Relaxed surfaces of KBe4P3 (R-3m)

Miller indices refer to the conventional cell with roughly a = 3.7 Å, c = 32.4 Å. A slab's termination, or an adsorbate's site, needn't be the most stable one. Unless it was free, the lattice is the bulk crystal's, which may come from another functional.

A (10-14) slab (16 Be, 4 K and 12 P atoms), relaxed in r2SCAN:
32
Lattice="3.6619 0 0 0 11.5768 0 0 0 26.2467" pbc="T T F"
K 0 5.756 8.145
Be 0 2.079 8.313
P 1.831 3.069 8.522
Be 1.831 10.346 8.571
P 1.831 8.349 8.749
P 0 11.561 8.726
Be 1.831 1.156 9.489
Be 0 8.954 9.729
Be 1.831 3.491 10.699
Be 0 11.491 11.026
P 0 4.317 11.451
K 1.831 6.902 11.583
P 1.831 1.152 11.698
P 0 9.557 11.814
Be 0 2.402 12.279
Be 1.831 10.34 12.648
Be 0 4.711 13.598
Be 1.831 1.073 13.967
P 1.831 5.494 14.433
P 0 2.323 14.549
K 0 8.15 14.664
P 1.831 10.735 14.796
Be 1.831 3.561 15.221
Be 0 11.561 15.548
Be 1.831 6.098 16.518
Be 0 2.319 16.758
P 1.831 3.491 17.52
P 0 6.703 17.497
P 0 0.406 17.725
Be 0 4.706 17.676
Be 1.831 1.396 17.934
K 1.831 9.295 18.102

A (0001) slab (8 Be, 2 K and 6 P atoms), relaxed in r2SCAN:
16
Lattice="3.6619 0 0 0 6.3426 0 0 0 26.337" pbc="T T F"
K 0 6.322 8.031
P 0 2.126 10.164
P 1.831 5.269 10.198
Be 0 4.208 10.638
Be 1.831 1.072 10.683
Be 0 2.109 12.24
Be 1.831 5.291 12.279
P 1.831 1.057 13.168
P 0 4.228 13.168
Be 0 0.005 14.097
Be 1.831 3.166 14.058
Be 1.831 1.042 15.654
Be 0 4.249 15.699
P 1.831 3.188 16.139
P 0 6.331 16.173
K 0 2.135 18.306

A (10-17) slab (32 Be, 8 K and 24 P atoms), relaxed in r2SCAN:
64
Lattice="7.3238 0 0 -1.8309 13.0728 0 0 0 26.2393" pbc="T T F"
K 3.656 5.124 7.476
P 5.505 2.881 8.334
Be -0.002 1.88 8.364
Be 3.665 1.876 8.401
P 1.82 2.871 8.355
P 1.834 13.015 9.292
P 5.491 13.023 9.271
Be -0.001 11.832 9.397
Be 3.664 11.819 9.4
Be 5.492 1.271 9.732
Be 1.834 1.259 9.754
P 0 9.947 10.041
P 3.663 9.927 10.034
Be 1.824 3.838 10.332
Be 5.498 3.816 10.338
K 1.785 7.358 10.251
K 5.538 7.353 10.257
P 3.662 4.839 10.841
Be 1.833 10.779 10.843
Be 5.492 10.782 10.838
P -0.002 4.796 10.883
Be 3.667 0.427 11.546
Be -0.004 0.45 11.521
P 1.84 1.792 11.898
P 5.483 1.809 11.864
Be 3.656 3.169 12.113
Be 0.005 3.147 12.157
P 5.49 11.829 12.75
Be 0.003 5.696 12.849
Be 3.657 5.711 12.842
P 1.835 11.803 12.767
K -0.009 9.238 13.128
K 3.67 9.22 13.112
Be 0.004 12.747 13.397
Be 3.659 12.762 13.39
P 5.496 6.629 13.489
P 1.827 6.654 13.472
Be 1.837 2.216 14.126
Be 5.488 2.239 14.082
P 3.652 3.593 14.341
P 0.01 3.577 14.375
Be 5.497 4.935 14.719
Be 1.826 4.958 14.693
P 1.831 0.547 15.399
P 5.495 0.589 15.356
Be 1.829 7.679 15.397
Be 5.494 7.676 15.401
Be 3.669 1.547 15.907
Be -0.005 1.569 15.901
K 1.877 11.1 15.988
K 5.447 11.105 15.982
P -0.001 8.531 16.205
P 3.662 8.511 16.199
Be 0.001 4.114 16.507
Be 3.659 4.126 16.485
Be -0.002 6.639 16.84
Be 3.663 6.626 16.842
P 1.828 5.443 16.947
P 5.495 5.435 16.968
Be 1.828 3.509 17.839
P -0.012 2.504 17.905
P 3.672 2.514 17.885
Be 5.494 3.505 17.875
K 1.837 0.261 18.764

A (10-11) slab (32 Be, 8 K and 24 P atoms), relaxed in r2SCAN:
64
Lattice="7.3238 0 0 -1.8309 10.8287 0 0 0 28.1846" pbc="T T F"
K 1.831 8.401 6.115
P -0.015 7.871 8.444
P 3.677 7.872 8.444
Be -0.003 9.801 8.937
Be 3.665 9.802 8.938
P 0.001 0.074 9.406
P 3.661 0.081 9.375
Be 1.831 8.133 9.545
Be 5.493 8.149 9.54
Be 0 2.18 9.623
Be 3.662 2.183 9.618
P 5.493 3.048 10.1
P 1.831 3.05 10.1
Be 1.829 0.96 10.469
Be 5.495 0.958 10.466
K -0.003 5.559 10.567
K 3.665 5.559 10.568
Be 1.83 10.128 11.564
Be 5.493 10.132 11.576
P 1.831 8.04 11.72
P 5.493 8.042 11.72
Be 1.832 2.822 12.304
Be 5.492 2.822 12.304
P 1.836 0.302 12.563
P 5.488 0.301 12.559
Be 0 8.54 12.749
Be 3.662 8.538 12.749
P 0 3.406 13.265
P 3.662 3.409 13.265
Be -0.003 1.332 13.487
Be 3.665 1.336 13.493
K 1.829 5.878 14.092
K 5.494 5.879 14.093
Be 0.003 10.425 14.698
Be 3.659 10.421 14.692
P 3.662 8.348 14.92
P 0 8.352 14.92
Be 0 3.217 15.435
Be 3.662 3.219 15.435
P -0.005 0.626 15.622
P 3.667 0.628 15.626
Be 1.832 8.935 15.881
Be 5.492 8.935 15.88
P 1.831 3.716 16.465
P 5.493 3.717 16.465
Be 1.83 1.625 16.609
Be 5.493 1.629 16.621
K 0.003 6.198 17.617
K 3.659 6.198 17.616
Be 1.829 10.8 17.718
Be 5.495 10.798 17.716
P 1.831 8.709 18.084
P 5.493 8.707 18.085
Be 1.831 3.609 18.644
Be 5.493 3.624 18.64
Be 0 9.578 18.562
Be 3.662 9.574 18.567
P 5.494 0.847 18.809
P 1.83 0.855 18.779
Be 0.003 1.956 19.248
Be 3.659 1.956 19.246
P 0.015 3.886 19.741
P 3.647 3.885 19.74
K 5.493 3.357 22.069
